Relaxed structures: amorphous Ti43Ta38La19 oxide

A learned potential made each cell by melting and quenching, and DFT then relaxed it at 0 K.

A cell of the glass, with its volume free (La6O67Ta12Ti14), relaxed in r2SCAN+rVV10:
99
Lattice="10.8681 0 0 0 10.8681 0 0 0 10.8681" pbc="T T T"
O 1.959 9.547 0.038
Ta 3.154 8.075 0.177
O 6.236 1.64 0.271
Ti 3.45 4.654 0.44
Ti 0.187 10.189 0.739
O 0.779 2.315 0.833
Ta 0.553 4.188 0.813
O 4.273 6.349 0.761
O 6.812 7.699 0.897
O 7.046 10.148 0.943
O 3.641 0.525 1
O 10.285 8.551 0.995
Ti 4.624 1.955 1.143
O 4.601 8.975 1.076
Ta 7.854 1.119 1.289
O 9.648 0.417 1.49
O 10.638 5.917 1.533
Ta 6.07 5.862 1.641
O 5.007 4.135 1.716
O 8.019 5.531 1.743
O 2.142 7.443 1.66
O 2.183 4.615 1.761
Ti 0.419 7.436 2.076
O 1.089 10.805 2.241
O 7.705 2.677 2.454
O 10.227 3.571 2.46
Ti 0.213 1.606 2.576
Ta 6.499 9.027 2.595
O 4.589 1.882 2.97
O 5.75 7.218 3.032
O 7.4 0.312 3.113
Ta 8.617 4.382 3.172
O 8.174 8.484 3.326
O 1.67 2.187 3.568
O 6.527 4.854 3.579
La 3.224 10.836 3.572
Ti 5.229 3.472 3.684
O 0.064 7.802 3.811
O 5.325 9.757 3.78
O 9.864 1.305 3.957
O 9.154 5.84 4.338
Ti 7.858 1.586 4.416
O 2.599 8.571 4.389
O 3.927 4.039 4.746
O 8.566 3.387 4.835
Ta 9.074 7.747 4.863
O 6.111 2.383 4.957
O 1.105 4.693 5.149
O 1.148 10.634 5.121
Ta 1.949 3.085 5.271
Ta 1.046 8.744 5.297
O 9.832 9.469 5.372
O 3.422 1.6 5.63
Ti 10.338 0.521 5.702
La 5.296 6.457 5.7
O 8.339 0.641 5.836
O 7.513 7.696 5.845
O 0.41 2.283 6.025
O 10.507 7.215 6.295
La 9.991 4.536 6.447
Ta 4.802 2.473 6.633
O 4.875 8.687 6.697
O 5.511 4.223 6.975
O 6.078 1.091 7.109
O 3.315 6.425 7.088
O 1.684 8.552 7.08
La 7.007 9.711 7.106
O 2.764 3.595 7.177
O 10.403 0.202 7.49
O 6.095 6.54 7.859
Ti 3.526 8.52 7.881
O 0.713 5.466 8.015
Ti 0.575 7.335 8.07
O 9.71 2.726 8.266
Ta 2.657 5.154 8.282
O 3.178 10.165 8.312
O 4.434 2.051 8.519
O 8.311 5.134 8.469
Ti 6.154 5.069 8.729
O 7.907 0.387 8.776
Ti 9.605 0.951 8.927
Ti 6.161 1.421 9.008
O 6.86 3.134 9.07
O 10.231 7.922 9.098
O 7.411 8.529 9.241
O 2.235 7.246 9.336
O 4.211 4.957 9.374
Ti 8.667 3.598 9.467
O 4.553 8.131 9.54
O 5.516 10.598 9.522
La 2.54 0.877 9.768
O 0.077 0.27 10.035
O 1.798 4.615 10.176
Ta 6.06 9.03 10.391
O 9.88 4.523 10.522
La 8.759 6.771 10.489
O 8.752 2.012 10.629
O 6.588 5.452 10.57
O 3.555 2.85 10.857

A cell of the glass, with its volume free (La6O67Ta12Ti14), relaxed in r2SCAN+rVV10:
99
Lattice="10.7864 0 0 0 10.7864 0 0 0 10.7864" pbc="T T T"
Ti 8.848 1.12 0.034
Ti 4.347 6.394 0.074
Ta 1.686 1.756 0.192
O 1.036 6.09 0.221
O 7.89 7.922 0.289
O 10.656 1.325 0.405
Ta 5.454 2.381 0.745
La 6.173 9.626 0.939
O 3.505 4.848 0.964
La 9.846 4.826 0.984
O 8.587 10.312 0.976
O 5.813 6.015 1.105
O 1.267 3.509 1.162
Ti 9.392 8.577 1.198
O 3.163 7.266 1.288
O 7.411 1.976 1.477
Ti 2.128 5.61 1.729
O 4.847 1.034 1.953
O 7.817 4.553 2.012
O 4.138 9.514 1.989
O 2.178 1.427 2.076
O 9.664 6.946 2.224
O 5.5 3.562 2.354
O 9.848 3.083 2.697
Ti 3.389 0.258 2.811
Ta 6.296 5.481 2.822
Ti 1.158 3.042 3.015
Ta 8.004 2.782 3.056
O 0.806 4.884 3.076
Ta 3.526 8.056 3.138
O 5.219 7.237 3.206
O 9.759 9.235 3.151
O 2.019 9.534 3.162
O 6.903 9.55 3.265
O 2.542 6.5 3.532
O 8.796 1.138 3.814
O 7.561 6.627 3.756
O 2.839 3.424 3.88
Ti 9.343 7.273 4.08
O 0.732 1.545 4.159
O 6.358 2.068 4.23
Ti 8.282 10.124 4.174
Ti 4.632 3.257 4.268
Ti 0.584 9.492 4.341
O 5.181 4.968 4.369
O 3.753 0.726 4.549
O 7.758 4.183 4.453
O 0.399 7.775 4.753
O 4.087 8.911 4.832
Ti 10.147 1.527 5.252
La 6.205 7.885 5.317
O 8.475 8.459 5.255
O 9.608 5.929 5.426
O 10.024 10.459 5.404
La 1.491 5.679 5.522
O 10.589 3.526 5.708
O 1.69 9.944 5.764
O 7.33 10.683 5.782
Ta 8.755 4.343 6.046
Ta 6.534 1.615 6.112
O 8.401 2.306 6.087
O 4.878 2.828 6.09
Ta 3.452 10.365 6.152
O 3.635 6.343 6.565
O 5.234 0.325 6.973
O 2.054 3.769 6.968
O 0.079 1.346 7.11
O 7.269 4.59 7.199
O 3.761 8.91 7.417
O 6.125 7.172 7.637
Ta 0.461 3.057 7.678
La 9.611 9.816 7.699
O 2.776 0.49 7.773
O 9.556 3.942 8.005
Ti 4.236 7.088 8.003
O 6.651 2.115 8.069
O 0.8 6.215 8.054
La 3.919 3.355 8.351
O 9.002 7.691 8.413
O 1.002 9.119 8.527
Ti 6.025 0.145 8.769
O 7.11 9.493 8.806
Ta 7.588 3.797 9.02
Ti 2.765 9.887 8.99
O 4.151 5.528 9.144
O 8.942 0.648 9.157
Ta 7.343 7.464 9.213
O 1.417 2.769 9.303
Ta 1.009 7.364 9.446
O 2.881 7.737 9.499
O 7.74 5.579 9.639
O 4.596 10.231 9.56
O 5.973 3.614 10.065
O 5.456 7.697 10.071
O 8.746 3.092 10.322
O 6.41 0.966 10.439
O 2.142 10.774 10.469
O 3.741 2.281 10.614
O 10.581 8.376 10.721

A cell of the glass, with its volume free (La6O65Ta12Ti13), relaxed in r2SCAN+rVV10:
96
Lattice="10.8584 0 0 0 10.8584 0 0 0 10.8584" pbc="T T T"
O 9.512 7.855 0.003
Ti 10.247 6.189 0.212
O 4.257 7.97 0.153
O 0.622 4.352 0.251
O 6.025 6.406 0.52
O 4.922 1.583 0.933
O 1.038 7.206 0.933
O 2.773 2.787 1.037
O 3.303 5.655 1.121
O 7.234 8.49 1.187
Ta 8.957 1.961 1.449
La 10.827 9.353 1.389
Ti 5.362 8.33 1.667
Ti 1.195 3.602 1.804
O 8.866 0.181 1.911
O 9.704 5.913 1.984
O 10.662 2.449 2.069
O 5.448 9.944 2.201
O 7.734 2.994 2.287
Ta 2.263 6.679 2.327
Ta 3.906 2.046 2.524
O 3.471 8.148 2.69
O 1.206 5.063 2.897
O 9.389 8.359 2.884
O 5.899 7.41 3.307
O 2.131 2.669 3.396
O 4.808 3.339 3.41
La 7.451 9.643 3.428
O 0.881 7.736 3.467
O 0.71 10.592 3.53
O 3.421 0.608 3.612
Ti 9.883 6.749 3.594
O 3.315 6.042 3.962
La 6.917 3.936 4.214
O 6.885 1.171 4.336
Ti 4.436 7.502 4.345
Ti 1.703 1.034 4.353
O 8.829 5.204 4.437
Ti 1.167 9.102 4.744
O 4.96 9.287 5.025
O 8.714 7.513 5.113
La 2.23 4.431 5.211
O 9.353 2.113 5.426
O 0.194 6.083 5.427
O 8.574 10.264 5.511
O 2.652 8.182 5.624
O 2.116 10.576 5.58
O 1.083 2.253 5.775
Ta 7.814 1.092 5.908
O 5.091 6.521 5.862
O 0.015 8.956 6.039
Ti 9.408 5.725 6.164
O 6.726 2.843 6.399
O 4.03 3.466 6.397
Ta 3.78 9.751 6.376
Ti 8.982 8.621 6.524
O 4.122 0.688 6.725
Ti 10.481 2.409 6.902
O 7.079 8.509 6.934
Ti 5.054 2.247 7.024
O 7.488 5.634 7.014
O 9.764 4.154 7.118
O 6.571 0.281 7.27
O 1.797 5.054 7.45
Ta 6.115 6.86 7.37
O 9.65 7.164 7.473
La 1.168 7.331 7.562
O 4.718 8.637 7.725
O 8.724 1.801 7.849
O 0.082 0.533 7.864
O 2.376 9.699 8.054
O 8.836 9.784 8.228
Ta 6.625 9.79 8.617
O 0.456 2.827 8.713
O 5.483 5.683 8.739
O 5.446 2.473 8.843
La 7.599 3.936 8.839
Ta 1.536 0.253 9.147
Ta 9.233 0.538 9.191
Ta 1.312 4.406 9.155
O 3.143 7.04 9.169
O 6.861 7.889 9.248
O 2.828 1.549 9.383
O 0.329 6.027 9.351
Ti 3.601 8.905 9.566
O 5.013 10.127 9.62
O 3.146 4.288 9.716
O 7.54 10.839 9.948
O 8.553 5.541 10.346
O 10.776 0.23 10.369
O 8.799 2.198 10.426
Ta 4.27 2.663 10.367
Ta 4.381 5.959 10.404
O 2.137 9.806 10.471
Ti 7.6 7.224 10.804
O 5.285 4.14 10.852

A cell of the glass, with its volume free (La6O67Ta12Ti14), relaxed in r2SCAN+rVV10:
99
Lattice="10.7947 0 0 0 10.7947 0 0 0 10.7947" pbc="T T T"
O 1.086 7.075 0.195
O 2.325 4.632 0.334
O 2.335 9.176 0.352
O 5.009 5.374 0.629
Ta 4.354 9.093 0.606
O 8.866 10.222 0.597
O 9.151 3.222 0.945
O 0.888 1.682 1.123
O 4.419 2.637 1.161
O 7.51 6.595 1.198
La 9.865 5.663 1.369
Ti 2.915 1.413 1.524
Ti 3.769 4.298 1.533
O 7.143 1.505 1.83
O 3.59 7.647 1.848
O 5.881 8.698 1.769
Ti 1.768 8.003 1.917
O 3.98 10.687 1.887
O 0.162 8.947 2.002
Ti 9.508 10.005 2.164
Ti 8.236 2.651 2.475
O 2.428 3.046 2.579
O 7.16 4.13 2.712
Ti 7.072 7.571 2.658
O 1.173 6.407 2.753
O 9.693 1.008 2.944
Ti 0.749 2.414 2.917
O 10.722 4.096 3.013
O 8.143 9.087 2.974
La 5.998 0.104 3.201
O 1.844 0.666 3.172
O 4.247 4.907 3.19
O 9.053 6.218 3.513
O 6.14 6.48 3.79
O 2.347 8.721 3.766
Ti 5.899 4.429 3.982
O 5.551 2.613 4.261
Ta 0.438 5.603 4.365
O 8.374 2.483 4.47
La 3.893 7.005 4.461
Ta 2.597 10.434 4.553
O 0.337 2.134 4.738
O 5.622 8.984 4.726
O 4.206 0.603 4.795
Ta 9.621 0.947 4.976
O 10.106 9.924 5.14
O 7.591 0.089 5.176
O 10.659 7.203 5.23
O 1.94 5.23 5.288
Ti 8.647 6.171 5.286
O 7.945 7.875 5.365
O 7.349 4.832 5.496
O 9.949 4.642 5.612
O 4.831 4.463 5.776
O 1.523 0.205 5.946
Ta 4.621 2.344 6.014
O 2.817 2.607 5.988
Ta 6.954 9.322 6.025
Ta 8.11 3.225 6.328
O 3.334 9.289 6.332
Ti 10.007 8.572 6.475
O 9.502 1.822 6.68
O 6.62 2.282 6.717
O 4.131 6.83 6.881
La 0.851 3.363 6.982
O 9.225 6.752 7.15
O 8.517 9.418 7.349
Ti 2.673 0.284 7.438
O 4.391 0.829 7.413
Ti 4.403 4.938 7.528
O 5.809 9.131 7.601
O 0.476 8.843 7.679
O 4.635 3.199 7.936
Ta 4.012 8.397 7.909
O 8.58 3.913 8.049
O 2.617 4.789 8.202
O 1.707 1.578 8.29
O 5.581 5.563 8.743
O 2.737 9.773 8.746
O 2.327 7.378 8.812
Ti 9.16 6.525 8.92
O 0.098 5.369 9.08
O 7.462 7.158 9.367
O 7.774 1.416 9.492
O 10.502 2.607 9.5
Ta 1.016 8.744 9.628
La 7.664 9.61 9.605
La 5.263 1.813 9.747
Ta 1.801 5.701 9.663
O 9.953 7.967 9.728
Ta 8.637 3.02 9.827
O 4.61 8.059 9.818
O 0.325 10.493 9.881
Ti 0.982 1.369 10.062
O 8.621 5.171 10.203
O 6.738 3.684 10.274
Ta 6.571 5.606 10.377
O 2.866 1.245 10.504
O 5.511 10.391 10.476

A cell of the glass, with its volume free (La6O67Ta12Ti14), relaxed in r2SCAN+rVV10:
99
Lattice="11.0421 0 0 0 11.0421 0 0 0 11.0421" pbc="T T T"
Ti 7.122 2.192 0.064
O 6.674 5.158 0.189
O 5.984 9.484 0.258
La 4.272 0.26 0.433
O 0.558 9.569 0.388
O 4.698 7.057 0.472
O 8.788 3.126 0.609
Ta 0.187 7.46 0.806
O 7.791 0.855 0.991
O 7.793 7.784 1.135
O 2.988 9.154 1.172
O 5.894 2.708 1.336
O 2.127 0.695 1.427
O 10.588 5.897 1.48
Ta 9.61 1.533 1.623
La 2.05 3.18 1.851
La 8.324 5.38 1.928
Ta 1.437 10.196 2.143
O 10.91 2.682 2.215
O 10.409 10.773 2.233
La 5.759 8.268 2.36
O 0.559 8.257 2.531
O 3.981 4.678 2.646
O 5.048 10.483 2.604
Ta 5.291 3.314 3.038
O 3.942 1.897 3.051
O 6.989 4.102 3.373
O 8.959 1.34 3.546
O 1.663 5.007 3.705
O 7.406 6.842 3.706
O 2.411 9.365 3.666
O 0.978 0.298 3.803
O 9.566 4.399 3.946
O 4.839 6.812 4.128
Ti 10.018 11.012 4.105
Ta 4.944 0.395 4.19
O 6.138 1.87 4.277
Ti 3.431 5.516 4.374
Ti 1.271 8.177 4.402
O 8.871 9.614 4.396
Ti 11.006 5.229 4.475
O 10.541 7.024 4.531
O 4.697 4.161 4.958
O 3.405 0.369 5.245
La 8.035 2.974 5.195
O 2.443 7.08 5.176
O 5.998 10.207 5.172
Ta 6.456 6.613 5.315
Ti 1.67 0.87 5.402
O 1.871 2.668 5.384
O 0.189 9.194 5.545
Ti 9.458 8.227 5.564
O 10.614 0.787 5.76
O 6.987 5 6.092
O 7.435 8.051 6.077
O 0.115 4.668 6.199
O 3.016 5.092 6.383
Ti 7.365 10.081 6.498
O 7.662 0.893 6.557
Ti 1.633 3.822 6.741
O 4.968 6.434 6.702
O 9.176 9.671 6.917
O 5.897 2.713 7.019
Ta 4.894 4.348 7.004
O 9.723 7.165 7.111
O 1.655 11.021 7.067
O 3.381 8.885 7.169
Ti 10.824 10.551 7.168
Ti 3.243 7.144 7.342
O 4.534 0.588 7.828
O 1.484 6.806 7.911
O 0.978 2.849 8.105
O 3.454 3.449 8.054
O 6.689 10.291 8.131
Ti 3.216 10.51 8.14
Ta 6.442 1.222 8.167
O 10.371 0.574 8.562
Ta 10.801 7.027 8.591
O 0.208 9.229 8.583
O 5.676 4.82 8.674
O 7.832 2.243 9.132
O 3.902 6.886 9.124
O 10.365 5.356 9.174
O 2.393 0.715 9.519
Ta 2.493 2.574 9.548
La 10.086 3.04 9.493
O 6.903 7.434 9.46
O 3.628 9.533 9.7
O 5.821 1.262 10.023
Ta 5.707 6.146 10.027
Ta 10.459 10.314 10.051
O 8.668 10.057 10.211
O 10.076 7.819 10.334
O 1.135 3.294 10.648
Ti 3.323 8.048 10.745
Ti 7.449 8.735 10.704
O 1.728 7.004 10.926
O 10.469 0.99 11.004
O 3.617 2.71 11.01
